Relaxed structures from a DFT study of Sn on Al's site in YAl3N4 (Cm)

They can include metastable forms and reference structures, such as a clean host or a free molecule. Learned potentials proposed many of the starting structures, and made any amorphous part.

A periodic cell (Al26N36SnY9, charge -2, atomic moments summing to 0.6 μB), relaxed in r2SCAN:
72
Lattice="0 -9.8123 0 9.1326 0 5.0285 -8.6343 -4.9061 5.0669" pbc="T T T"
N 0.071 -8.123 1.318
N 0.177 -4.902 1.333
N 0.073 -1.683 1.323
N 2.444 -9.804 1.629
Al 1.73 -8.143 2.125
Al 1.875 -4.904 2.076
Al 1.734 -1.655 2.121
Al 4.276 -9.817 2.427
Al -1.385 -8.179 2.425
Al -1.383 -1.63 2.433
Al -1.307 -4.905 2.458
N -1.231 -9.807 3.432
N 4.712 -8.217 3.432
N -1.214 -6.558 3.387
N 4.725 -4.909 3.406
N -1.218 -3.251 3.393
N 4.702 -1.601 3.451
N -4.586 -12.98 3.895
N -4.603 -6.652 3.875
N 1.298 -4.898 3.935
N -4.601 -9.814 3.985
N 1.238 -8.152 3.969
N 1.239 -1.637 3.955
N 7.233 -9.835 4.215
Al 0.383 -9.804 4.447
Al -5.47 -11.442 4.487
Al -5.477 -8.191 4.483
Al 6.324 -8.215 4.492
Al 0.371 -6.515 4.472
Al 6.325 -4.915 4.453
Al 0.381 -3.276 4.457
Al 6.314 -1.621 4.516
Al -5.267 -4.908 4.639
Y 3.184 -8.188 5.027
Y 3.225 -4.911 5.014
Y 3.165 -1.65 5.042
Y -2.688 -9.809 5.083
Y -2.684 -6.513 5.053
Y -8.483 -4.903 5.089
Y -2.668 -3.331 5.084
N -3.811 -4.93 5.832
N 3.427 -6.55 6.329
N 3.446 -3.285 6.343
N -2.524 -11.462 6.419
N 3.358 -9.82 6.383
N -2.522 -8.152 6.43
N 0.381 -12.872 6.464
N -5.814 -11.459 6.546
N 0.121 -9.807 6.529
N -5.812 -8.159 6.543
N 6.007 -8.19 6.499
N 0.339 -6.724 6.512
N 6.065 -4.914 6.482
N 6.011 -1.633 6.512
Sn -0.824 -4.884 6.935
Al -0.809 -11.436 7.138
Al 5.062 -9.818 7.134
Al 5.103 -6.564 7.11
Al 5.114 -3.26 7.125
Al -0.814 -8.192 7.152
Al -4.025 -11.483 7.509
Al 1.898 -9.816 7.51
Al -4.025 -8.14 7.515
Al 2.041 -6.559 7.546
Al 2.047 -3.259 7.54
N 2.055 -11.431 8.509
N 2.048 -8.206 8.509
N 2.161 -4.908 8.502
N -1.429 -11.464 9.007
N -1.438 -8.178 9.019
Y 0.506 -11.427 10.066
Y 0.501 -8.19 10.069

A periodic cell (Al26N36SnY9, atomic moments summing to 0.7 μB), relaxed in r2SCAN:
72
Lattice="0 -9.8123 0 9.1326 0 5.0285 -8.6343 -4.9061 5.0669" pbc="T T T"
N 0.134 -8.193 1.307
N 0.149 -4.906 1.32
N 0.134 -1.621 1.309
Al 1.845 -8.19 2.047
Al 1.846 -1.623 2.045
Al 1.855 -4.907 2.06
Al -1.344 -8.179 2.432
Al -1.332 -4.907 2.43
Al -1.345 -1.633 2.431
N -1.229 -9.812 3.423
N 4.668 -8.159 3.446
N -1.209 -6.539 3.412
N 4.706 -4.909 3.412
N -1.21 -3.273 3.41
N 4.669 -1.656 3.445
N 1.282 -8.2 3.887
N 1.29 -4.906 3.925
N 1.283 -1.612 3.887
N -4.637 -9.812 3.977
N -4.631 -6.545 3.976
N -4.632 -3.271 3.977
N 6.983 -9.811 4.268
Al 0.391 -9.813 4.422
Al 0.417 -6.572 4.392
Al 6.313 -4.906 4.448
Al 0.416 -3.241 4.391
Al -5.517 -11.446 4.487
Al -5.521 -8.181 4.488
Al -5.501 -4.909 4.498
Al 6.237 -8.128 4.553
Al 6.237 -1.683 4.552
Y 3.159 -11.453 5.046
Y 3.158 -8.177 5.045
Y -2.699 -6.546 5.031
Y 3.214 -4.908 5.028
Y -2.7 -3.265 5.03
Y -2.71 -9.82 5.05
N 0.218 -12.893 6.382
N -2.57 -11.462 6.395
N 3.353 -9.815 6.383
N -2.571 -8.169 6.393
N 0.221 -6.734 6.382
N 3.387 -6.539 6.37
N -2.634 -4.907 6.403
N 3.386 -3.279 6.372
N -5.824 -11.452 6.506
N 0.106 -9.812 6.502
N -5.823 -8.176 6.507
N -5.817 -4.906 6.51
N 6.032 -4.906 6.496
N 6 -8.148 6.559
N 5.999 -1.665 6.557
Al -0.857 -11.408 7.117
Al 5.051 -9.813 7.137
Al -0.858 -8.216 7.116
Al 5.064 -6.531 7.139
Al 5.064 -3.283 7.139
Sn -0.747 -4.908 7.258
Al -4.06 -11.452 7.502
Al 1.879 -9.815 7.497
Al -4.059 -8.177 7.504
Al 1.93 -6.564 7.49
Al -4.089 -4.907 7.547
Al 1.929 -3.252 7.489
N 2.013 -11.446 8.483
N 2.012 -8.184 8.481
N 2.052 -4.908 8.463
N -1.444 -11.455 9.003
N -1.445 -8.169 9.002
Y 0.466 -4.912 10.034
Y 0.495 -11.45 10.076
Y 0.495 -8.171 10.073

A periodic cell (Al53N72SnY18, charge +1), relaxed in r2SCAN:
144
Lattice="-6.4205 -3.2708 -10.0826 -5.9223 -11.4476 0.0128 -11.8446 6.5415 0.0256" pbc="T T T"
Y -12.339 -8.182 -10.063
Y -12.34 -4.908 -10.066
Y -18.247 3.273 -10.041
N -12.187 -13.083 -8.694
N -12.189 -9.821 -8.72
N -18.108 -8.179 -8.726
N -12.199 -6.545 -8.724
N -18.108 -4.904 -8.718
N -12.203 -3.268 -8.731
N -18.12 -1.626 -8.711
N -12.196 -0.003 -8.737
N -18.116 1.635 -8.684
N -15.445 -9.819 -8.602
N -21.37 -8.178 -8.594
N -9.522 -8.174 -8.61
N -15.448 -6.544 -8.609
N -21.357 -4.897 -8.604
N -9.538 -4.91 -8.62
N -15.453 -3.268 -8.609
N -9.536 -1.629 -8.626
N -15.443 -0.009 -8.623
Al -10.482 -9.806 -7.987
Al -16.406 -8.179 -7.984
Al -22.295 -6.514 -7.998
Al -10.5 -6.547 -7.986
Al -16.406 -4.908 -7.978
Al -10.505 -3.266 -7.993
Al -16.412 -1.642 -7.978
Al -10.5 0.005 -7.994
Al -16.378 1.608 -8.014
Al -7.799 -4.946 -7.666
Al -7.798 -1.595 -7.67
Al -13.68 -9.808 -7.621
Al -19.587 -8.178 -7.617
Al -13.688 -6.543 -7.623
Al -19.588 -4.904 -7.613
Al -13.687 -3.269 -7.622
Al -19.601 -1.643 -7.603
Al -13.676 -0.004 -7.631
N -7.745 -3.27 -6.698
N -13.538 1.634 -6.654
N -13.552 -11.446 -6.627
N -13.556 -8.176 -6.638
N -19.459 -6.545 -6.639
N -7.634 -6.544 -6.636
N -13.57 -4.907 -6.642
N -19.479 -3.278 -6.618
N -13.571 -1.63 -6.637
N -11.048 -9.785 -6.117
N -16.967 -8.181 -6.116
N -11.059 -6.531 -6.121
N -16.973 -4.912 -6.111
N -11.091 -3.268 -6.133
N -16.978 -1.661 -6.108
N -5.041 -1.515 -6.147
N -11.055 -0.005 -6.127
N -16.89 1.515 -6.124
Al -11.945 -11.383 -5.595
Al -11.946 -8.162 -5.607
Al -17.847 -6.547 -5.61
Al -11.962 -4.909 -5.615
Al -17.864 -3.288 -5.593
Sn -5.999 -3.269 -5.564
Al -11.961 -1.628 -5.614
Al -17.871 -0.063 -5.58
Al -11.928 1.635 -5.624
Y -9.122 -9.806 -5.024
Y -15.045 -8.175 -5.022
Y -20.887 -6.521 -4.982
Y -9.138 -6.54 -5.028
Y -15.052 -4.907 -5.019
Y -9.207 -3.272 -5.021
Y -15.055 -1.644 -5.014
Y -9.134 -0.001 -5.033
Y -14.969 1.613 -4.998
N -8.97 -11.433 -3.664
N -8.977 -8.171 -3.68
N -14.91 -6.542 -3.672
N -8.979 -4.902 -3.683
N -14.902 -3.275 -3.668
N -8.978 -1.64 -3.686
N -14.896 -0.016 -3.655
N -8.986 1.633 -3.69
N -14.916 3.269 -3.669
N -12.238 -8.175 -3.567
N -18.172 -6.542 -3.561
N -6.311 -6.54 -3.571
N -12.234 -4.908 -3.569
N -12.229 -1.64 -3.568
N -6.313 0 -3.576
N -12.249 1.634 -3.577
N -18.153 -3.269 -3.549
N -6.314 -3.272 -3.429
Al -7.275 -8.183 -2.94
Al -13.202 -6.541 -2.939
Al -19.108 -4.895 -2.905
Al -7.304 -4.942 -2.903
Al -13.196 -3.274 -2.937
Al -7.304 -1.6 -2.906
Al -13.187 -0.012 -2.925
Al -7.283 1.644 -2.949
Al -13.194 3.269 -2.928
Al -10.468 -8.176 -2.579
Al -16.395 -6.543 -2.57
Al -10.47 -4.911 -2.571
Al -16.386 -3.272 -2.563
Al -10.467 -1.634 -2.573
Al -16.38 -0.004 -2.553
Al -4.54 0.004 -2.583
Al -10.472 1.636 -2.586
Al -4.489 -3.273 -2.521
N -10.342 -9.809 -1.594
N -10.342 -6.545 -1.592
N -16.275 -4.909 -1.579
N -4.408 -4.918 -1.581
N -10.34 -3.272 -1.597
N -16.263 -1.639 -1.574
N -4.411 -1.623 -1.587
N -10.345 0.003 -1.6
N -10.354 3.269 -1.599
N -7.837 -8.178 -1.073
N -13.772 -6.543 -1.073
N -7.851 -4.915 -1.059
N -13.765 -3.273 -1.069
N -7.853 -1.628 -1.062
N -13.753 -0.001 -1.06
N -1.906 0.005 -1.074
N -7.848 1.636 -1.087
N -13.772 3.273 -1.064
Al -8.731 -9.809 -0.571
Al -8.736 -6.551 -0.552
Al -14.652 -4.907 -0.569
Al -8.736 -3.272 -0.555
Al -14.644 -1.633 -0.559
Al -2.802 -1.624 -0.568
Al -8.737 0.008 -0.559
Al -8.733 3.268 -0.581
Al -14.643 1.626 -0.533
Y -5.909 -8.183 0.013
Y -11.845 -6.543 0.013
Y -11.837 -3.269 0.018
Y -11.828 0.004 0.026
Y -5.921 1.634 0
Y -11.839 3.277 0.022

A periodic cell (Al53N72SnY18, charge -1), relaxed in r2SCAN:
144
Lattice="-6.4205 -3.2708 -10.0826 -5.9223 -11.4476 0.0128 -11.8446 6.5415 0.0256" pbc="T T T"
Y -18.188 -3.268 -10.052
Y -18.237 -6.522 -10.048
Y -12.212 -4.907 -10.018
Y -6.408 -3.265 -10.018
Y -12.202 -1.636 -10.017
Y -18.197 0.012 -10.037
N -9.627 -5.102 -8.795
N -9.64 -1.436 -8.828
N -12.208 -13.064 -8.667
N -12.206 -9.817 -8.742
N -18.115 -8.162 -8.71
N -12.242 -6.603 -8.732
N -18.098 -4.892 -8.69
N -12.095 -3.271 -8.657
N -18.111 -1.634 -8.699
N -12.243 0.055 -8.726
N -15.461 -9.769 -8.605
N -21.374 -8.177 -8.58
N -9.509 -8.228 -8.596
N -15.458 -6.526 -8.58
N -21.353 -4.907 -8.601
N -15.424 -3.257 -8.578
N -15.453 -0.006 -8.614
N -18.132 1.632 -8.648
Al -10.498 -9.824 -7.998
Al -16.409 -8.156 -7.968
Al -10.527 -6.616 -8.022
Al -22.313 -6.514 -7.962
Al -16.39 -4.891 -7.953
Al -16.4 -1.642 -7.959
Al -10.526 0.072 -8.015
Al -16.392 1.614 -7.97
Al -10.291 -3.273 -7.936
Al -7.931 -4.963 -7.784
Al -7.938 -1.569 -7.799
Al -13.69 -9.803 -7.627
Al -19.589 -8.173 -7.596
Al -13.698 -6.55 -7.615
Al -19.589 -4.903 -7.595
Al -13.611 -3.262 -7.593
Al -19.599 -1.647 -7.594
Al -13.697 0.015 -7.613
N -8.459 -3.262 -7.273
N -13.581 -11.46 -6.658
N -7.644 -6.527 -6.662
N -13.57 -8.181 -6.622
N -19.445 -6.54 -6.616
N -13.553 -4.916 -6.628
N -19.473 -3.279 -6.598
N -13.556 -1.611 -6.612
N -13.529 1.649 -6.62
N -11.076 -9.794 -6.136
N -16.953 -8.176 -6.098
N -11.058 -6.542 -6.137
N -16.959 -4.905 -6.088
N -16.986 -1.657 -6.1
N -4.988 -1.502 -6.139
N -11.028 0.002 -6.123
N -16.834 1.503 -6.111
N -11.094 -3.265 -6.047
Al -11.947 -11.425 -5.626
Al -11.949 -8.165 -5.613
Al -17.834 -6.543 -5.588
Al -11.936 -4.895 -5.599
Al -17.861 -3.282 -5.573
Al -11.932 -1.635 -5.586
Al -17.862 -0.021 -5.603
Al -11.91 1.632 -5.607
Sn -6.115 -3.271 -5.488
Y -9.073 -3.257 -5.115
Y -9.151 -9.809 -5.04
Y -15.034 -8.189 -4.992
Y -20.884 -6.544 -4.957
Y -9.132 -6.508 -5.046
Y -15.031 -4.904 -5.008
Y -15.059 -1.635 -5.009
Y -9.1 -0.025 -5.006
Y -14.967 1.621 -4.966
N -8.925 -11.424 -3.681
N -8.957 -8.154 -3.719
N -14.889 -6.538 -3.661
N -8.954 -4.868 -3.698
N -14.878 -3.27 -3.657
N -8.92 -1.672 -3.665
N -8.933 1.618 -3.666
N -12.225 -8.168 -3.577
N -6.278 -6.521 -3.564
N -14.854 -0.027 -3.639
N -6.285 -0.015 -3.579
N -12.195 1.622 -3.56
N -14.869 3.259 -3.621
N -18.13 -6.544 -3.541
N -12.221 -4.912 -3.542
N -18.119 -3.259 -3.539
N -12.195 -1.633 -3.53
N -6.229 -3.289 -3.138
Al -7.252 -8.15 -2.97
Al -13.181 -6.537 -2.929
Al -19.077 -4.887 -2.898
Al -7.284 -4.895 -2.88
Al -13.17 -3.272 -2.923
Al -13.151 -0.022 -2.908
Al -7.225 1.624 -2.921
Al -13.146 3.253 -2.914
Al -7.244 -1.649 -2.841
Al -10.455 -8.159 -2.612
Al -10.43 -4.884 -2.578
Al -10.412 -1.648 -2.567
Al -4.511 0.002 -2.608
Al -10.421 1.621 -2.567
Al -16.363 -6.542 -2.545
Al -16.363 -3.274 -2.546
Al -4.454 -3.283 -2.462
Al -16.34 -0.001 -2.538
N -10.332 -9.794 -1.663
N -10.332 -6.541 -1.612
N -10.31 -3.264 -1.562
N -16.229 -1.642 -1.562
N -4.346 -1.592 -1.605
N -10.275 -0.003 -1.582
N -10.299 3.256 -1.588
N -4.316 -4.951 -1.538
N -16.268 -4.909 -1.549
N -7.806 -8.141 -1.121
N -13.761 -6.537 -1.062
N -13.744 -3.284 -1.052
N -1.879 0.024 -1.075
N -13.692 3.246 -1.06
N -7.879 -4.92 -1.039
N -7.789 -1.614 -0.984
N -13.692 -0.028 -1.038
N -7.753 1.637 -1.04
Al -8.725 -9.761 -0.635
Al -8.735 -6.544 -0.559
Al -2.768 -1.653 -0.599
Al -8.678 3.254 -0.556
Al -14.644 -4.908 -0.54
Al -8.7 -3.253 -0.518
Al -14.617 -1.64 -0.539
Al -8.665 0.013 -0.522
Al -14.581 1.604 -0.501
Y -5.9 -8.191 0.003
Y -11.832 -6.515 0.001
Y -5.918 -4.922 -0.037

A periodic cell (Al53N72SnY18, charge -3), relaxed in r2SCAN:
144
Lattice="-6.4205 -3.2708 -10.0826 -5.9223 -11.4476 0.0128 -11.8446 6.5415 0.0256" pbc="T T T"
Y -12.22 -4.895 -10.039
Y -6.398 -3.259 -10.034
Y -12.195 -1.636 -10.02
Y -18.139 -0.006 -10.038
N -12.254 -9.774 -8.794
N -9.641 -5.089 -8.795
N -9.659 -1.427 -8.844
N -12.227 -13.02 -8.737
N -18.148 -8.157 -8.725
N -12.263 -6.589 -8.746
N -21.36 -4.86 -8.706
N -18.135 -4.901 -8.702
N -12.103 -3.267 -8.656
N -18.14 -1.66 -8.705
N -15.452 -0.05 -8.697
N -12.264 0.058 -8.732
N -18.133 1.63 -8.678
N -15.507 -9.763 -8.624
N -21.396 -8.172 -8.61
N -9.539 -8.218 -8.623
N -15.489 -6.523 -8.592
N -15.449 -3.268 -8.587
Al -10.485 -12.964 -8.039
Al -10.546 -9.792 -8.035
Al -16.443 -8.152 -7.977
Al -10.541 -6.598 -8.036
Al -16.43 -4.904 -7.965
Al -16.434 -1.67 -7.963
Al -10.544 0.073 -8.02
Al -16.393 1.545 -7.996
Al -10.277 -3.269 -7.93
Al -7.911 -4.957 -7.792
Al -7.923 -1.552 -7.821
Al -13.728 -9.76 -7.664
Al -19.63 -8.175 -7.609
Al -13.721 -6.52 -7.633
Al -19.644 -4.923 -7.614
Al -13.633 -3.254 -7.612
Al -19.646 -1.674 -7.619
Al -13.724 0.015 -7.621
N -8.436 -3.246 -7.32
N -13.64 -11.408 -6.7
N -7.696 -6.561 -6.694
N -13.63 -8.136 -6.637
N -19.487 -6.555 -6.616
N -13.555 -4.889 -6.636
N -19.533 -3.309 -6.612
N -13.563 -1.619 -6.623
N -13.562 1.648 -6.627
N -10.815 -12.556 -6.286
N -11.149 -9.662 -6.185
N -11.082 -6.496 -6.154
N -16.737 1.121 -6.244
N -16.985 -8.186 -6.114
N -16.99 -4.95 -6.107
N -17.038 -1.785 -6.119
N -11.05 0.007 -6.136
N -11.024 -3.245 -6.038
Al -11.985 -11.322 -5.702
Al -17.898 -0.126 -5.659
Al -11.995 -8.094 -5.636
Al -17.878 -6.564 -5.59
Al -11.92 -4.849 -5.61
Al -17.913 -3.349 -5.584
Al -11.925 -1.644 -5.595
Al -11.944 1.626 -5.613
Sn -5.784 -3.295 -5.36
Y -9.243 -9.902 -5.089
Y -9.158 -6.541 -5.062
Y -8.893 -3.273 -5.14
Y -15.114 -1.562 -5.059
Y -15.074 -8.185 -4.994
Y -15.054 -4.873 -5.038
Y -9.122 -0.04 -5.024
Y -15.054 1.715 -4.983
Y -15.076 4.82 -4.994
N -8.982 -8.22 -3.769
N -8.935 -11.478 -3.694
N -14.874 -6.511 -3.693
N -8.978 -4.893 -3.719
N -14.891 -3.222 -3.711
N -8.929 -1.683 -3.675
N -14.86 0.022 -3.668
N -8.92 1.605 -3.692
N -12.238 -8.153 -3.593
N -6.31 -6.555 -3.57
N -12.228 -4.889 -3.559
N -18.137 -3.293 -3.55
N -6.291 -0.009 -3.587
N -12.142 1.614 -3.565
N -18.076 -6.542 -3.537
N -12.198 -1.619 -3.547
N -14.744 3.266 -3.509
Al -7.283 -8.188 -3.003
Al -13.176 -6.519 -2.951
Al -13.189 -3.247 -2.96
Al -19.096 -4.924 -2.919
Al -7.328 -4.921 -2.866
N -6.321 -3.314 -2.913
Al -13.16 0.009 -2.946
Al -7.218 1.614 -2.942
Al -13.074 3.256 -2.88
Al -7.271 -1.662 -2.816
Al -10.463 -8.181 -2.638
Al -16.341 -6.526 -2.565
Al -10.446 -4.88 -2.602
Al -16.368 -3.268 -2.583
Al -10.424 -1.653 -2.59
Al -16.342 0.008 -2.568
Al -4.509 -0.022 -2.619
Al -10.405 1.61 -2.587
Al -4.449 -3.286 -2.507
N -10.341 -9.81 -1.677
N -10.358 -6.558 -1.64
N -4.306 -4.961 -1.553
N -16.256 -4.896 -1.573
N -10.324 -3.265 -1.573
N -16.231 -1.639 -1.609
N -4.34 -1.602 -1.601
N -10.273 -0.004 -1.59
N -10.275 3.258 -1.632
N -7.839 -8.155 -1.148
N -13.758 -6.53 -1.086
N -13.754 -3.274 -1.091
N -13.687 -0.017 -1.077
N -1.878 0.015 -1.083
N -7.742 1.627 -1.063
N -7.938 -4.95 -1.025
N -7.822 -1.602 -0.961
N -13.639 3.243 -0.997
Al -8.732 -9.777 -0.648
Al -8.769 -6.563 -0.566
Al -14.648 -4.899 -0.555
Al -2.757 -1.668 -0.599
Al -14.625 -1.619 -0.586
Al -8.662 3.243 -0.589
Al -8.723 -3.256 -0.524
Al -8.677 0.019 -0.52
Al -14.575 1.613 -0.521
Y -5.914 -8.15 -0.057
Y -5.941 -4.872 -0.102
Y -11.838 -6.515 -0.009
Y -11.841 -3.253 0.014
Y -11.783 -0.008 0.009

A periodic cell (Al53N72SnY18, charge -2, atomic moments summing to 0.7 μB), relaxed in r2SCAN:
144
Lattice="-6.4205 -3.2708 -10.0826 -5.9223 -11.4476 0.0128 -11.8446 6.5415 0.0256" pbc="T T T"
Y -18.258 -6.53 -10.042
Y -12.231 -4.902 -10.031
Y -18.2 -3.281 -10.046
Y -6.402 -3.262 -10.034
Y -12.198 -1.645 -10.003
Y -18.166 -0.011 -10.034
N -12.232 -9.782 -8.763
N -9.622 -5.086 -8.771
N -9.646 -1.445 -8.817
N -12.22 -13.033 -8.722
N -18.139 -8.164 -8.696
N -12.249 -6.593 -8.732
N -18.12 -4.905 -8.679
N -18.124 -1.654 -8.687
N -12.254 0.05 -8.713
N -18.133 1.626 -8.679
N -15.493 -9.773 -8.598
N -21.389 -8.176 -8.591
N -9.519 -8.22 -8.595
N -15.477 -6.528 -8.565
N -21.357 -4.88 -8.647
N -15.44 -3.265 -8.566
N -12.092 -3.279 -8.646
N -15.45 -0.034 -8.648
Al -10.523 -9.801 -8.014
Al -16.433 -8.158 -7.953
Al -10.532 -6.602 -8.02
Al -22.326 -6.466 -8
Al -16.415 -1.662 -7.95
Al -10.537 0.065 -8
Al -16.395 1.574 -7.993
Al -16.413 -4.902 -7.942
Al -10.269 -3.276 -7.922
Al -7.906 -4.963 -7.781
Al -7.919 -1.559 -7.805
Al -13.712 -9.78 -7.641
Al -19.617 -8.177 -7.584
Al -13.706 -6.537 -7.613
Al -19.619 -4.915 -7.587
Al -13.617 -3.265 -7.594
Al -19.622 -1.661 -7.595
Al -13.71 0.01 -7.601
N -8.41 -3.254 -7.273
N -13.615 -11.431 -6.674
N -7.67 -6.545 -6.666
N -13.597 -8.161 -6.62
N -19.481 -6.55 -6.592
N -13.549 -4.905 -6.62
N -19.5 -3.292 -6.593
N -13.553 -1.624 -6.609
N -13.559 1.642 -6.6
N -10.902 -12.768 -6.229
N -11.108 -9.735 -6.154
N -16.818 1.323 -6.197
N -16.977 -8.183 -6.087
N -11.069 -6.524 -6.135
N -16.979 -4.928 -6.08
N -17.005 -1.717 -6.096
N -11.043 0.002 -6.112
N -11.042 -3.259 -6.028
Al -11.97 -11.374 -5.667
Al -11.97 -8.135 -5.616
Al -17.865 -6.554 -5.568
Al -11.924 -4.875 -5.594
Al -17.885 -3.312 -5.565
Al -11.924 -1.646 -5.578
Al -17.88 -0.075 -5.627
Al -11.936 1.627 -5.588
Sn -5.918 -3.276 -5.414
Y -9.191 -9.845 -5.051
Y -8.971 -3.264 -5.115
Y -15.054 -8.192 -4.987
Y -9.144 -6.521 -5.042
Y -15.04 -4.892 -5.014
Y -15.075 -1.605 -5.021
Y -9.109 -0.035 -5.005
Y -15.041 1.683 -4.96
Y -15.05 4.849 -4.968
N -8.938 -11.457 -3.69
N -8.971 -8.181 -3.73
N -14.879 -6.53 -3.672
N -8.969 -4.879 -3.692
N -14.883 -3.251 -3.676
N -8.929 -1.679 -3.655
N -14.861 0.006 -3.654
N -8.928 1.61 -3.668
N -12.231 -8.167 -3.577
N -6.295 -6.533 -3.552
N -6.29 -0.019 -3.57
N -18.104 -6.544 -3.524
N -12.224 -4.903 -3.542
N -18.134 -3.274 -3.534
N -12.201 -1.626 -3.53
N -12.171 1.621 -3.546
N -14.808 3.264 -3.534
Al -7.27 -8.164 -2.973
Al -13.176 -6.532 -2.931
Al -19.094 -4.909 -2.906
Al -13.178 -3.262 -2.932
N -6.291 -3.305 -2.9
Al -13.159 -0.002 -2.918
Al -7.222 1.614 -2.919
Al -13.113 3.256 -2.878
Al -7.318 -4.905 -2.842
Al -7.269 -1.661 -2.799
Al -10.463 -8.171 -2.612
Al -16.352 -6.537 -2.55
Al -10.442 -4.884 -2.573
Al -16.367 -3.272 -2.56
Al -10.422 -1.65 -2.563
Al -4.51 -0.01 -2.601
Al -10.416 1.615 -2.567
Al -16.34 0.005 -2.543
Al -4.453 -3.285 -2.44
N -10.338 -9.802 -1.658
N -10.357 -6.553 -1.61
N -16.257 -4.905 -1.56
N -10.328 -3.264 -1.552
N -16.226 -1.643 -1.583
N -4.333 -1.586 -1.58
N -10.283 0 -1.571
N -10.283 3.257 -1.604
N -4.299 -4.968 -1.523
N -7.831 -8.149 -1.12
N -13.76 -6.537 -1.066
N -13.75 -3.281 -1.064
N -1.88 0.023 -1.077
N -7.935 -4.943 -1.006
N -13.688 -0.026 -1.049
N -7.746 1.631 -1.038
N -13.666 3.245 -1.01
N -7.83 -1.602 -0.948
Al -8.729 -9.772 -0.63
Al -2.76 -1.656 -0.579
Al -14.62 -1.63 -0.556
Al -8.671 3.246 -0.565
Al -8.763 -6.559 -0.542
Al -14.646 -4.906 -0.543
Al -8.724 -3.255 -0.501
Al -8.679 0.02 -0.503
Al -14.575 1.605 -0.491
Y -5.939 -4.884 -0.073
Y -5.909 -8.154 -0.029
Y -11.842 -6.517 0.016

A periodic cell (Al26N36SnY9, charge -1), relaxed in r2SCAN:
72
Lattice="0 -9.8123 0 9.1326 0 5.0285 -8.6343 -4.9061 5.0669" pbc="T T T"
Y 0.004 -9.822 0.055
N 0.147 -8.12 1.329
N 0.145 -4.914 1.29
N 0.147 -1.714 1.326
Al 1.879 -8.135 2.043
Al 1.846 -4.912 2.044
Al 1.875 -1.689 2.042
Al -1.46 -8.11 2.277
Al -1.459 -1.719 2.275
Al -1.326 -4.914 2.426
N -1.747 -9.821 2.916
N 4.681 -8.197 3.39
N -1.223 -6.565 3.403
N -1.225 -3.263 3.403
N 4.679 -1.632 3.393
N 4.697 -4.915 3.45
N 1.418 -8.06 3.897
N 1.234 -4.908 3.914
N 1.404 -1.748 3.899
N -4.62 -9.819 4.017
N 7.122 -6.584 4.005
N -4.574 -6.523 3.984
N -4.574 -3.303 3.984
N 7.122 -3.244 4.002
N 7.205 -0.008 3.969
Al 6.276 -8.191 4.441
Al 0.395 -6.542 4.437
Al 0.392 -3.28 4.437
Al 6.275 -1.638 4.44
Al -5.454 -11.476 4.53
Sn 0.297 -9.807 4.506
Al -5.455 -8.163 4.529
Al -5.503 -4.914 4.487
Al 6.289 -4.915 4.496
Y -2.631 -9.822 4.988
Y 3.148 -4.92 5
Y 3.287 -11.45 5.114
Y 3.296 -8.197 5.117
Y -2.654 -6.567 5.078
Y -2.657 -3.269 5.078
N -2.541 -11.419 6.405
N -2.547 -8.227 6.408
N 5.909 -8.09 6.386
N 3.33 -6.501 6.392
N -2.559 -4.918 6.411
N 3.328 -3.335 6.388
N 5.908 -1.742 6.384
N -5.779 -11.439 6.527
N 3.41 -9.827 6.47
N -5.782 -8.199 6.526
N 0.097 -6.569 6.533
N -5.841 -4.914 6.494
N 6.024 -4.913 6.515
N 0.097 -3.264 6.534
Al 5.034 -6.505 7.123
Al 5.032 -3.322 7.122
Al 5.224 -9.823 7.185
Al -0.881 -8.231 7.249
Al -0.859 -4.917 7.168
Al -0.878 -11.42 7.253
N 0.161 -9.827 7.286
Al -4.031 -11.443 7.512
Al -4.035 -8.199 7.514
Al 1.882 -6.539 7.523
Al -4.079 -4.915 7.485
Al 1.883 -3.293 7.524
Al 1.999 -9.824 7.683
N 2.122 -11.534 8.55
N 2.122 -8.113 8.547
N 1.99 -4.916 8.519
Y 0.495 -11.428 9.99
Y 0.494 -8.214 9.988

A periodic cell (Al26N36SnY9, charge -2, atomic moments summing to 0.7 μB), relaxed in r2SCAN:
72
Lattice="0 -9.8123 0 9.1326 0 5.0285 -8.6343 -4.9061 5.0669" pbc="T T T"
Y -0.018 -9.796 0.08
N 0.138 -8.088 1.339
N 0.121 -4.883 1.284
N 0.132 -1.698 1.333
Al 1.878 -8.088 2.048
Al 1.826 -4.886 2.04
Al 1.863 -1.689 2.053
Al -1.473 -8.088 2.281
Al -1.478 -1.702 2.281
Al -1.354 -4.893 2.423
N -1.908 -9.8 2.815
N 4.669 -8.169 3.397
N -1.249 -6.537 3.409
N -1.252 -3.248 3.411
N 4.663 -1.606 3.404
N 4.679 -4.891 3.456
N 1.479 -7.909 3.87
N 1.201 -4.885 3.903
N 1.433 -1.833 3.872
N 7.184 -9.793 3.985
N 7.108 -6.557 4.012
N -4.583 -6.496 3.994
N -4.588 -3.283 3.988
N 7.102 -3.225 4.006
N -4.557 -9.793 4.106
Al 0.384 -6.511 4.405
Al 0.379 -3.265 4.406
Al -5.435 -11.429 4.539
Al -5.439 -8.161 4.542
Al 6.254 -8.155 4.461
Al -5.513 -4.89 4.507
Al 6.268 -4.891 4.509
Al 6.254 -1.624 4.461
Sn 0.568 -9.77 4.719
Y -2.499 -9.804 4.965
Y 3.11 -4.9 4.988
Y -2.675 -13.065 5.084
Y -2.668 -6.534 5.088
Y 3.274 -11.388 5.15
Y 3.297 -8.206 5.162
N -2.55 -11.395 6.411
N -2.56 -8.208 6.41
N 5.906 -8.006 6.372
N 3.308 -6.464 6.403
N -2.575 -4.892 6.426
N 3.304 -3.32 6.391
N 5.907 -1.774 6.369
N -5.785 -11.403 6.516
N -5.792 -8.183 6.521
N -5.856 -4.891 6.504
N 6.008 -4.888 6.517
N 0.082 -13.049 6.57
N 3.538 -9.805 6.578
N 0.079 -6.541 6.566
Al 5.016 -6.47 7.124
Al 5.014 -3.302 7.119
Al 5.321 -9.8 7.234
Al -0.874 -4.891 7.187
Al -0.901 -11.409 7.274
Al -0.908 -8.193 7.268
N 0.134 -9.798 7.359
Al -4.05 -11.413 7.514
Al -4.055 -8.176 7.516
Al 1.875 -6.509 7.542
Al -4.099 -4.889 7.5
Al 1.876 -3.271 7.541
Al 2.024 -9.799 7.671
N 1.976 -4.889 8.548
N 2.133 -11.502 8.556
N 2.131 -8.093 8.553
Y 0.489 -11.406 9.988
Y 0.479 -8.182 9.976
